Relaxed structures from a DFT study of N on O's site in amorphous In-Zn oxide (In:Zn = 2:1)

They can include metastable forms and reference structures, such as a clean host or a free molecule. Learned potentials proposed many of the starting structures, and made any amorphous part.

A periodic cell (In48NO95Zn24, charge +1), relaxed in r2SCAN:
168
Lattice="13.0123 0 0 0 13.0123 0 0 0 13.0123" pbc="T T T"
O 3.793 1.354 0.582
O 10.733 6.527 0.721
In 2.907 12.352 0.656
In 4.259 9.388 0.83
In 9.348 2.804 0.926
O 0.875 5.67 0.903
O 2.757 7.96 0.875
O 7.772 11.076 0.963
Zn 5.887 4.861 1.07
Zn 9.714 11.068 1.178
Zn 7.254 0.003 1.329
O 7.355 6.188 1.292
Zn 1.26 9.353 1.374
O 0.282 12.117 1.371
In 12.252 1.039 1.5
O 1.127 2.214 1.475
O 11.386 2.996 1.624
In 7.488 8.927 1.629
O 4.098 5.612 1.723
O 2.788 10.556 1.825
In 0.377 4.047 2.085
O 10.493 12.715 2.103
O 8.202 1.345 2.254
In 11.229 7.711 2.323
O 10.863 9.877 2.251
O 5.589 12.63 2.345
O 5.576 3.222 2.461
In 2.208 6.757 2.532
O 0.396 7.99 2.534
O 5.484 9.163 2.541
In 4.527 1.337 2.572
O 8.764 3.876 2.613
O 2.73 0.153 2.716
O 8.981 7.969 2.843
In 8.744 5.897 2.92
In 12.098 11.503 2.971
Zn 7.303 2.712 3.305
Zn 5.93 11.058 3.296
O 2.013 4.924 3.447
O 10.921 5.62 3.441
Zn 10.832 3.633 3.496
In 4.087 4.357 3.489
Zn 9.427 0.572 3.594
O 12.598 0.573 3.695
O 7.692 10.288 3.673
In 1.476 1.503 3.835
In 2.676 11.449 3.835
O 0.05 3.268 4.027
O 0.808 10.543 3.966
In 9.727 9.602 4.109
O 3.508 2.36 4.203
Zn 4.589 8.764 4.221
O 2.759 7.827 4.302
O 11.298 8.193 4.464
O 10.162 2.194 4.614
In 0.481 8.394 4.602
O 4.388 10.678 4.679
O 11.213 11.1 4.838
O 8.505 5.695 4.985
Zn 0.865 4.631 5.124
O 8.61 12.617 5.143
O 7.04 2.53 5.187
Zn 11.84 1.529 5.384
N 4.893 5.097 5.391
O 1.77 12.971 5.404
In 10.984 6.349 5.492
Zn 7.49 10.892 5.485
O 0.128 6.49 5.597
O 5.537 0.06 5.762
O 5.32 7.827 5.781
In 0.121 11.503 5.805
In 8.861 3.653 5.9
In 3.442 6.601 5.926
In 4.838 2.037 5.954
In 6.745 6.113 6.02
O 9.076 9.857 6.075
O 10.793 4.456 6.313
O 4.721 4.078 6.428
O 0.607 9.407 6.378
In 7.492 0.795 6.517
O 2.095 5.05 6.529
Zn 4.825 11.491 6.506
In 10.044 11.808 6.534
O 0.136 2.375 6.672
O 11.808 12.967 6.77
O 6.618 10.595 7.181
In 1.447 0.811 7.39
O 8.865 2.204 7.366
O 7.569 4.716 7.361
O 10.854 7.454 7.414
Zn 0.934 6.487 7.454
Zn 12.133 8.959 7.533
O 3.207 1.959 7.562
O 7.525 7.506 7.567
O 2.684 7.572 7.617
In 5.675 8.777 7.645
Zn 3.088 3.924 7.703
O 1.041 11.585 7.727
O 5.962 1.792 7.786
In 11.916 3.612 7.799
In 9.249 8.727 7.757
O 4.061 10.259 7.782
In 2.045 9.66 7.935
O 11.031 10.464 7.962
O 8.609 12.57 7.955
Zn 7.129 3.142 8.481
O 0.013 5.193 8.634
O 0.284 8.05 8.827
In 12.165 12.002 8.825
Zn 9.489 1.358 8.956
In 4.536 1.052 9.12
In 7.817 5.96 9.09
O 5.252 7.445 9.139
In 7.485 11.233 9.12
O 0.451 0.722 9.253
O 3.151 12.52 9.302
O 3.075 4.917 9.388
O 9.832 5.583 9.429
O 10.993 2.903 9.533
In 11.583 6.688 9.454
O 8.72 9.524 9.547
In 3.254 7.125 9.673
O 5.855 12.519 9.756
O 10.745 0.18 9.909
O 6.543 4.459 9.914
O 7.935 2.08 10.006
O 2.636 9.303 9.998
In 4.175 10.889 10.05
O 6.02 9.934 10.33
Zn 1.615 12.567 10.356
In 1.138 4.774 10.503
O 0.194 11.097 10.456
In 12.23 1.651 10.652
O 4.267 2.219 10.796
Zn 10.405 4.314 10.783
O 11.456 8.265 10.844
In 0.581 8.853 10.828
Zn 7.159 0.615 10.889
In 4.657 4.337 10.857
O 7.822 6.92 10.959
O 12.12 5.321 11.143
O 1.645 6.817 11.111
In 6.057 7.92 11.086
O 8.173 11.809 11.085
O 0.715 2.889 11.238
In 9.784 9.38 11.331
Zn 7.631 3.476 11.376
O 4.505 6.499 11.515
In 9.856 12.883 11.808
O 2.841 4.224 12.104
O 1.673 0.102 12.188
In 6.459 11.098 12.227
O 9.161 4.355 12.303
O 11.825 0.605 12.438
O 8.899 1.531 12.448
O 10.63 11.018 12.397
O 4.206 11.059 12.393
Zn 5.293 1.835 12.468
In 2.184 2.24 12.546
O 6.012 3.669 12.541
In 12.741 11.558 12.471
O 6.329 0.219 12.606
In 8.819 6.458 12.748
O 0.437 9.601 12.742
In 2.895 6.14 12.838
Zn 12.31 6.057 12.843
O 6.082 8.994 12.918
O 8.861 8.576 12.991

A periodic cell (In48NO95Zn24, charge +1), relaxed in HSE06:
168
Lattice="13.0123 0 0 0 13.0123 0 0 0 13.0123" pbc="T T T"
O 3.786 1.364 0.576
In 2.959 12.35 0.628
O 10.73 6.553 0.73
In 4.266 9.377 0.837
In 9.348 2.793 0.911
O 0.873 5.644 0.93
O 2.772 7.94 0.887
O 7.767 11.069 0.961
Zn 5.878 4.857 1.07
Zn 9.72 11.082 1.179
Zn 7.253 0.025 1.306
O 7.36 6.181 1.288
Zn 1.263 9.332 1.351
O 0.228 12.104 1.371
In 12.236 1.025 1.492
O 1.11 2.203 1.461
O 11.385 2.987 1.621
In 7.493 8.935 1.615
O 4.089 5.599 1.732
O 2.788 10.559 1.795
In 0.393 4.02 2.103
O 10.486 12.718 2.116
O 8.202 1.356 2.256
In 11.208 7.719 2.339
O 10.847 9.879 2.271
O 5.598 12.656 2.35
O 5.57 3.223 2.474
In 2.199 6.746 2.534
O 0.392 7.987 2.539
O 5.494 9.17 2.537
In 4.523 1.344 2.56
O 8.769 3.892 2.57
O 2.736 0.142 2.697
O 8.96 7.976 2.845
In 8.711 5.906 2.93
In 12.08 11.511 2.986
Zn 7.311 2.729 3.305
Zn 5.941 11.067 3.28
O 2.028 4.923 3.449
Zn 10.769 3.65 3.452
In 4.09 4.352 3.498
O 10.872 5.637 3.47
Zn 9.419 0.59 3.604
O 12.596 0.579 3.676
O 7.697 10.304 3.696
In 1.48 1.477 3.816
In 2.668 11.438 3.797
O 0.1 3.244 4.03
O 0.81 10.553 3.971
In 9.72 9.605 4.118
O 3.519 2.343 4.191
Zn 4.593 8.765 4.222
O 2.761 7.81 4.296
O 11.296 8.192 4.463
O 10.158 2.229 4.619
In 0.478 8.406 4.597
O 4.37 10.684 4.657
O 11.224 11.091 4.849
O 8.395 5.632 4.952
Zn 0.891 4.623 5.126
O 7.043 2.52 5.19
O 8.635 12.63 5.169
Zn 11.85 1.554 5.362
N 4.859 5.082 5.407
O 1.748 12.989 5.397
In 11.026 6.357 5.5
Zn 7.52 10.91 5.511
O 0.143 6.497 5.587
O 5.558 0.054 5.783
O 5.306 7.806 5.788
In 0.132 11.502 5.81
In 8.843 3.66 5.913
In 3.424 6.597 5.924
In 4.843 2.02 5.952
In 6.704 6.081 6.036
O 9.101 9.857 6.087
O 10.753 4.499 6.349
O 4.691 4.056 6.406
O 0.615 9.403 6.376
In 7.499 0.801 6.527
O 2.092 5.053 6.548
Zn 4.837 11.47 6.489
In 10.066 11.814 6.545
O 0.1 2.408 6.697
O 11.833 12.97 6.754
O 6.627 10.561 7.193
In 1.412 0.841 7.363
O 8.856 2.211 7.37
O 7.559 4.718 7.377
O 10.848 7.47 7.412
Zn 0.935 6.49 7.462
Zn 12.129 8.975 7.537
O 3.197 1.934 7.556
O 7.51 7.486 7.578
O 2.685 7.569 7.621
In 5.666 8.761 7.636
Zn 3.089 3.911 7.708
In 9.224 8.707 7.747
O 1.061 11.586 7.718
O 5.951 1.791 7.783
In 11.892 3.647 7.809
O 4.066 10.246 7.775
In 2.056 9.66 7.926
O 8.61 12.562 7.947
O 11.059 10.498 7.96
Zn 7.112 3.136 8.495
O 0 5.206 8.648
O 0.279 8.056 8.831
In 12.191 12.012 8.819
Zn 9.488 1.379 8.964
In 4.539 1.028 9.108
In 7.827 5.952 9.099
In 7.502 11.225 9.118
O 0.469 0.72 9.244
O 5.228 7.492 9.164
O 3.067 4.917 9.396
O 9.84 5.615 9.447
O 3.186 12.493 9.359
O 11.012 2.915 9.543
In 11.59 6.706 9.466
O 8.749 9.527 9.535
In 3.247 7.124 9.678
O 5.88 12.51 9.723
O 10.764 0.194 9.89
O 6.529 4.474 9.91
O 7.941 2.093 10.029
O 2.631 9.305 9.984
In 4.201 10.86 10.041
O 6.037 9.936 10.362
Zn 1.623 12.566 10.361
In 1.138 4.782 10.509
O 0.19 11.113 10.461
In 12.249 1.65 10.635
O 4.309 2.226 10.753
Zn 10.424 4.334 10.788
O 11.464 8.286 10.833
In 0.585 8.867 10.813
Zn 7.165 0.598 10.872
In 4.648 4.333 10.854
O 7.799 6.896 10.971
O 1.657 6.813 11.116
In 6.054 7.913 11.098
O 8.185 11.807 11.08
O 0.728 2.889 11.218
O 12.134 5.339 11.157
In 9.793 9.38 11.33
Zn 7.611 3.507 11.373
O 4.501 6.49 11.516
In 9.878 12.879 11.774
O 2.84 4.212 12.112
O 1.692 0.1 12.203
In 6.473 11.095 12.227
O 9.162 4.353 12.3
O 11.84 0.607 12.416
Zn 5.277 1.834 12.446
O 4.232 11.044 12.407
O 10.628 11.021 12.392
O 8.914 1.478 12.484
O 5.997 3.673 12.535
In 12.739 11.553 12.471
O 6.318 0.213 12.588
In 2.157 2.238 12.562
O 0.457 9.607 12.717
In 2.904 6.127 12.842
In 8.813 6.455 12.756
Zn 12.309 6.05 12.871
O 6.077 8.98 12.925
O 8.853 8.57 12.968

A periodic cell (In48NO95Zn24, net moment 1 μB), relaxed in r2SCAN:
168
Lattice="13.0123 0 0 0 13.0123 0 0 0 13.0123" pbc="T T T"
O 3.721 1.389 0.59
O 10.783 6.504 0.648
In 2.91 12.359 0.639
In 9.207 2.776 0.913
O 2.741 7.938 0.949
In 4.219 9.384 0.858
O 7.763 11.091 0.938
Zn 5.809 4.903 0.95
O 0.927 5.601 1.067
O 7.217 6.267 1.126
Zn 7.329 0.099 1.194
Zn 9.703 10.982 1.181
Zn 1.229 9.309 1.405
O 0.212 12.111 1.401
O 0.924 2.302 1.495
In 12.163 1.002 1.564
O 4.003 5.519 1.64
In 7.471 8.915 1.603
O 11.188 2.896 1.669
O 2.758 10.576 1.829
In 12.959 4.094 2.185
O 10.443 12.648 2.159
O 8.174 1.394 2.346
O 5.639 3.152 2.319
O 10.827 9.773 2.265
O 5.654 12.631 2.283
In 11.186 7.5 2.38
O 8.668 4.041 2.531
In 4.58 1.32 2.573
In 2.209 6.724 2.623
O 0.365 7.954 2.551
O 5.459 9.131 2.565
O 2.758 0.169 2.726
O 8.915 7.831 2.832
In 12.049 11.432 2.98
In 8.028 5.957 3.106
Zn 5.948 11.041 3.223
Zn 7.29 2.785 3.347
O 11.551 5.382 3.3
Zn 10.441 3.771 3.43
In 4.368 4.412 3.464
Zn 9.398 0.547 3.619
O 7.705 10.234 3.638
O 12.6 0.568 3.738
In 1.531 1.503 3.841
In 2.682 11.438 3.845
O 0.45 3.277 4.041
O 0.794 10.555 3.971
O 2.588 5.3 4.09
N 6.148 5.528 4.051
In 9.71 9.491 4.099
O 3.68 2.435 4.203
O 2.681 7.979 4.346
Zn 4.529 8.728 4.258
O 11.249 8.051 4.457
O 10.155 2.235 4.6
In 0.464 8.398 4.614
O 4.437 10.688 4.665
O 11.183 11.02 4.85
O 9 5.573 4.984
O 7.016 2.66 5.233
Zn 0.937 4.621 5.225
O 8.559 12.601 5.154
Zn 11.852 1.554 5.368
O 1.82 12.948 5.391
In 11.04 6.21 5.489
Zn 7.479 10.843 5.452
O 0.173 6.503 5.645
O 5.12 7.568 5.792
In 0.096 11.541 5.784
O 5.47 0.188 5.866
In 3.294 6.404 5.877
In 4.9 2.328 5.989
In 9.028 3.644 5.996
In 6.519 5.79 6.128
O 9.056 9.798 6.062
O 11 4.344 6.414
O 4.666 4.592 6.392
O 0.507 9.432 6.388
In 7.436 0.794 6.523
Zn 4.836 11.531 6.486
In 10.006 11.759 6.539
O 0.205 2.27 6.666
O 11.743 12.956 6.75
O 1.963 4.988 6.772
O 6.572 10.489 7.121
In 1.559 0.771 7.402
O 8.865 2.134 7.38
O 7.712 4.68 7.403
O 10.833 7.408 7.441
O 3.26 2.034 7.531
Zn 0.897 6.529 7.532
O 7.405 7.401 7.504
O 2.688 7.562 7.607
In 5.549 8.682 7.551
Zn 12.051 8.959 7.555
In 9.148 8.592 7.691
O 4.027 10.27 7.743
O 1.05 11.601 7.699
O 5.986 1.95 7.788
Zn 3.233 4.001 7.775
In 12.126 3.524 7.883
In 2.012 9.628 7.885
O 8.546 12.524 7.944
O 10.998 10.485 8
Zn 7.261 3.128 8.551
O 0.005 5.212 8.739
O 0.267 8.074 8.831
In 12.182 12.012 8.796
In 4.564 1.078 9.042
Zn 9.514 1.304 8.951
In 7.812 5.992 9.122
In 7.447 11.147 9.084
O 0.448 0.741 9.237
O 5.221 7.488 9.182
O 3.128 12.579 9.274
O 3.085 4.968 9.45
O 9.807 5.605 9.534
In 11.565 6.687 9.496
O 8.667 9.42 9.496
O 11.02 2.889 9.554
O 5.85 12.516 9.632
In 3.223 7.154 9.692
O 10.741 0.151 9.918
O 6.544 4.478 9.894
O 2.609 9.326 9.967
In 4.15 10.904 9.984
O 8.012 2.055 10.094
O 5.981 9.956 10.359
Zn 1.62 12.625 10.384
O 0.195 11.136 10.458
In 1.145 4.774 10.553
In 12.224 1.61 10.685
O 4.336 2.25 10.7
Zn 10.447 4.297 10.817
O 11.452 8.299 10.837
In 0.567 8.896 10.824
Zn 7.115 0.572 10.853
In 4.637 4.352 10.852
O 7.798 6.913 11.005
O 8.139 11.754 11.045
In 6.037 7.927 11.117
O 0.691 2.872 11.238
O 12.13 5.324 11.218
O 1.616 6.843 11.168
In 9.742 9.365 11.298
Zn 7.577 3.525 11.355
O 4.488 6.501 11.55
In 9.818 12.824 11.792
O 2.792 4.213 12.096
O 1.606 0.118 12.226
In 6.414 11.09 12.238
O 9.139 4.275 12.303
Zn 5.192 1.828 12.421
O 4.149 11.047 12.384
O 10.62 10.98 12.392
O 6.204 0.192 12.534
O 11.745 0.603 12.466
O 5.97 3.653 12.495
In 12.73 11.571 12.482
O 8.7 1.236 12.698
In 2.038 2.301 12.701
O 0.499 9.642 12.739
In 8.843 6.435 12.786
In 2.873 6.128 12.877
Zn 12.442 6.084 12.892
O 6.043 9.014 12.935
O 8.859 8.575 12.989

A periodic cell (In48NO95Zn24, net moment 1 μB), relaxed in HSE06:
168
Lattice="13.0123 0 0 0 13.0123 0 0 0 13.0123" pbc="T T T"
O 3.715 1.396 0.583
In 2.959 12.361 0.616
O 10.771 6.539 0.655
In 9.209 2.77 0.91
Zn 5.805 4.896 0.95
In 4.223 9.382 0.866
O 7.748 11.073 0.943
O 2.756 7.927 0.956
O 0.925 5.593 1.083
O 7.218 6.264 1.134
Zn 7.32 0.106 1.186
Zn 9.701 10.994 1.185
Zn 1.236 9.299 1.385
O 0.154 12.097 1.403
O 0.892 2.295 1.469
In 12.14 0.992 1.55
O 3.997 5.514 1.648
In 7.467 8.911 1.591
O 11.178 2.888 1.667
O 2.758 10.589 1.808
In 12.952 4.076 2.182
O 10.431 12.649 2.171
O 8.17 1.398 2.34
O 5.629 3.156 2.323
O 10.808 9.773 2.285
O 5.643 12.652 2.287
In 11.186 7.501 2.391
O 8.649 4.048 2.498
In 4.569 1.333 2.564
In 2.203 6.72 2.622
O 0.368 7.96 2.558
O 5.462 9.14 2.562
O 2.753 0.176 2.715
O 8.886 7.836 2.837
In 12.025 11.44 2.997
In 8.02 5.956 3.109
Zn 5.954 11.049 3.212
Zn 7.287 2.788 3.343
O 11.582 5.379 3.28
Zn 10.408 3.811 3.422
In 4.378 4.414 3.471
Zn 9.39 0.568 3.625
O 12.582 0.586 3.718
O 7.701 10.245 3.665
In 1.512 1.484 3.818
In 2.664 11.444 3.816
O 0.509 3.28 4.017
O 0.789 10.568 3.978
O 2.619 5.321 4.094
N 6.162 5.52 4.079
In 9.698 9.485 4.103
O 3.707 2.432 4.205
O 2.672 7.976 4.341
Zn 4.516 8.739 4.26
O 11.24 8.04 4.451
O 10.151 2.267 4.606
In 0.462 8.403 4.613
O 4.407 10.7 4.647
O 9.07 5.516 4.919
O 11.191 11.008 4.861
O 7.012 2.649 5.233
Zn 0.956 4.631 5.21
O 8.583 12.612 5.176
Zn 11.842 1.554 5.364
O 1.789 12.967 5.377
In 11.05 6.208 5.492
Zn 7.509 10.856 5.479
O 0.169 6.51 5.64
O 5.103 7.56 5.809
In 0.1 11.527 5.794
O 5.498 0.171 5.885
In 3.276 6.416 5.882
In 4.906 2.299 5.983
In 9.031 3.644 6.004
O 9.079 9.79 6.074
In 6.463 5.764 6.162
O 4.652 4.582 6.396
O 0.517 9.426 6.39
In 7.445 0.795 6.534
O 10.982 4.371 6.455
Zn 4.846 11.507 6.472
In 10.024 11.759 6.547
O 0.17 2.296 6.683
O 11.762 12.952 6.734
O 1.963 4.996 6.77
O 6.58 10.457 7.135
In 1.519 0.799 7.37
O 8.851 2.141 7.386
O 7.713 4.69 7.389
O 10.818 7.42 7.446
O 3.248 2.007 7.527
Zn 0.89 6.526 7.534
O 7.392 7.384 7.533
O 2.674 7.56 7.615
In 5.545 8.672 7.556
Zn 12.046 8.962 7.555
In 9.124 8.576 7.69
O 4.029 10.254 7.739
O 1.07 11.609 7.689
O 5.968 1.948 7.782
Zn 3.223 3.989 7.77
In 12.113 3.552 7.901
In 2.019 9.629 7.881
O 8.55 12.51 7.933
O 11.035 10.515 7.99
Zn 7.24 3.126 8.547
O 0.006 5.217 8.758
O 0.254 8.074 8.84
In 12.203 12.021 8.795
In 4.559 1.055 9.032
Zn 9.515 1.331 8.964
In 7.833 5.976 9.13
In 7.464 11.144 9.085
O 0.462 0.734 9.23
O 5.188 7.534 9.204
O 3.164 12.548 9.341
O 3.083 4.962 9.454
In 11.575 6.696 9.507
O 8.705 9.436 9.489
O 11.041 2.895 9.572
O 9.821 5.624 9.551
O 5.871 12.509 9.596
In 3.211 7.148 9.695
O 10.753 0.163 9.905
O 6.542 4.488 9.88
O 2.6 9.329 9.956
In 4.174 10.873 9.971
O 8.005 2.062 10.099
O 5.997 9.958 10.379
Zn 1.623 12.616 10.392
O 0.185 11.145 10.466
In 1.152 4.775 10.566
In 12.241 1.604 10.675
O 4.378 2.255 10.665
Zn 7.112 0.556 10.83
In 4.635 4.349 10.845
Zn 10.465 4.314 10.833
O 11.458 8.303 10.838
In 0.568 8.906 10.813
O 7.779 6.895 11.008
O 8.143 11.76 11.043
In 6.032 7.917 11.125
O 0.709 2.862 11.216
O 12.15 5.333 11.234
O 1.633 6.839 11.17
In 9.755 9.359 11.303
Zn 7.57 3.536 11.351
O 4.488 6.486 11.55
In 9.829 12.826 11.768
O 2.788 4.204 12.101
O 1.621 0.107 12.244
In 6.424 11.087 12.239
O 9.136 4.281 12.307
O 11.757 0.596 12.445
Zn 5.183 1.829 12.405
O 4.178 11.037 12.405
O 10.609 10.986 12.388
O 6.208 0.193 12.52
O 5.96 3.66 12.482
In 12.724 11.561 12.486
O 8.737 1.224 12.704
In 2.02 2.296 12.707
O 0.499 9.638 12.722
In 8.828 6.435 12.793
In 2.883 6.117 12.88
Zn 12.433 6.097 12.912
O 6.033 9 12.936
O 8.84 8.568 12.966

A periodic cell (In48NO95Zn24, charge -1), relaxed in r2SCAN:
168
Lattice="13.0123 0 0 0 13.0123 0 0 0 13.0123" pbc="T T T"
O 3.718 1.382 0.641
Zn 5.72 5.414 0.563
O 10.811 6.548 0.639
In 2.909 12.358 0.654
In 9.187 2.834 0.897
O 2.736 7.938 0.911
In 4.229 9.376 0.861
O 7.774 11.085 0.953
O 0.941 5.576 1.057
O 7.256 6.489 1.071
Zn 9.711 10.97 1.176
Zn 1.229 9.281 1.379
O 0.221 12.13 1.407
Zn 7.216 12.979 1.413
O 0.921 2.318 1.494
In 12.163 1.026 1.582
O 4.005 5.558 1.595
In 7.5 8.895 1.574
O 11.169 2.923 1.678
O 2.764 10.549 1.802
O 10.452 12.659 2.141
In 12.956 4.09 2.212
O 8.197 1.361 2.282
O 10.826 9.784 2.277
O 5.608 2.966 2.42
In 11.18 7.509 2.398
O 5.55 12.471 2.36
O 8.598 4.068 2.496
O 0.363 7.945 2.528
O 5.497 9.012 2.545
In 2.219 6.689 2.606
O 2.702 0.103 2.75
In 4.532 1.214 2.685
O 8.935 7.822 2.85
In 12.056 11.434 2.973
In 7.907 5.976 3.094
Zn 7.301 2.732 3.333
O 11.565 5.408 3.281
Zn 10.377 3.856 3.412
In 4.479 4.437 3.374
Zn 5.82 10.868 3.369
Zn 9.435 0.578 3.606
O 12.593 0.57 3.745
O 7.678 10.211 3.669
In 2.714 11.336 3.844
In 1.54 1.487 3.88
O 2.616 5.208 4.033
N 5.966 5.931 3.968
Zn 5.141 7.787 3.974
O 0.792 10.547 3.962
O 0.394 3.244 4.072
In 9.699 9.493 4.108
O 3.6 2.394 4.243
O 2.713 7.901 4.295
O 11.27 8.078 4.473
O 10.155 2.278 4.569
In 0.518 8.387 4.594
O 4.417 10.701 4.742
O 11.185 11.047 4.843
O 9.032 5.537 4.89
O 8.567 12.645 5.141
O 7.045 2.686 5.23
Zn 0.991 4.587 5.214
Zn 11.869 1.628 5.338
O 1.795 12.962 5.433
In 11.039 6.231 5.478
Zn 7.479 10.889 5.463
O 0.176 6.488 5.618
In 3.265 6.433 5.82
In 0.094 11.571 5.774
O 5.491 0.224 5.856
In 4.864 2.326 5.981
In 9.014 3.671 5.976
In 6.441 5.751 6.047
O 5.112 7.528 5.988
O 9.06 9.845 6.066
O 10.976 4.383 6.433
O 4.659 4.531 6.352
O 0.53 9.448 6.366
In 7.443 0.848 6.515
Zn 4.845 11.548 6.467
In 10.01 11.8 6.522
O 0.195 2.309 6.684
O 11.741 12.99 6.75
O 1.987 5.018 6.767
O 6.591 10.555 7.155
In 1.551 0.801 7.415
O 8.869 2.191 7.387
O 7.685 4.758 7.353
O 10.83 7.442 7.436
Zn 0.864 6.532 7.494
O 2.619 7.612 7.548
Zn 12.079 8.969 7.524
O 3.246 2.059 7.589
O 7.435 7.513 7.612
In 5.59 8.733 7.624
In 9.181 8.684 7.73
O 1.03 11.62 7.709
O 5.963 1.982 7.785
Zn 3.259 4.031 7.769
In 2.044 9.704 7.838
O 4.06 10.315 7.8
In 12.091 3.542 7.894
O 8.56 12.582 7.94
O 11.017 10.496 7.969
Zn 7.225 3.198 8.512
O 0.027 5.209 8.736
O 0.248 8.053 8.838
In 12.155 12.049 8.789
Zn 9.47 1.327 8.973
In 4.576 1.121 9.093
In 7.856 6.035 9.101
In 7.444 11.245 9.111
O 0.432 0.764 9.242
O 5.129 7.531 9.274
O 3.131 12.618 9.287
O 3.142 5.008 9.453
O 9.841 5.611 9.516
In 11.583 6.71 9.49
O 8.718 9.569 9.508
O 11.014 2.916 9.58
In 3.123 7.205 9.571
O 5.846 12.57 9.732
O 10.724 0.179 9.932
O 6.583 4.543 9.893
O 2.566 9.375 9.939
O 7.936 2.102 10.021
In 4.153 10.938 10.005
O 5.999 9.988 10.346
Zn 1.609 12.642 10.376
In 1.171 4.763 10.539
O 0.166 11.171 10.453
In 12.212 1.631 10.696
O 4.434 2.258 10.79
Zn 10.465 4.329 10.834
O 11.452 8.327 10.834
In 0.546 8.959 10.793
In 4.688 4.357 10.858
Zn 7.118 0.674 10.958
O 7.867 7.032 10.959
O 1.694 6.853 11.13
In 6.054 7.955 11.128
O 8.133 11.844 11.088
O 0.71 2.868 11.238
O 12.172 5.354 11.215
In 9.767 9.432 11.288
Zn 7.621 3.532 11.357
In 9.823 12.881 11.839
O 4.764 6.367 11.864
O 2.798 4.215 12.066
O 1.616 0.119 12.226
In 6.412 11.157 12.244
O 9.153 4.386 12.296
O 8.818 1.513 12.443
O 10.636 11.032 12.398
O 4.162 11.078 12.374
O 11.768 0.628 12.483
In 12.746 11.609 12.488
Zn 5.256 1.937 12.605
O 6.04 3.746 12.552
O 6.273 0.267 12.67
In 2.058 2.302 12.713
In 8.905 6.517 12.74
O 0.513 9.672 12.718
In 2.857 6.134 12.843
Zn 12.454 6.068 12.914
O 6.049 9.075 12.918
O 8.924 8.649 12.991
